Relaxed crystal structures

KAuTe (P-6m2), relaxed in r2SCAN:
{"group": "P-6m2", "cell": {"a": 4.701, "c": 4.965}, "sites": [["K", "1a", 0, 0, 0], ["Au", "1d", "1/3", "2/3", 0.5], ["Te", "1f", "2/3", "1/3", 0.5]]}
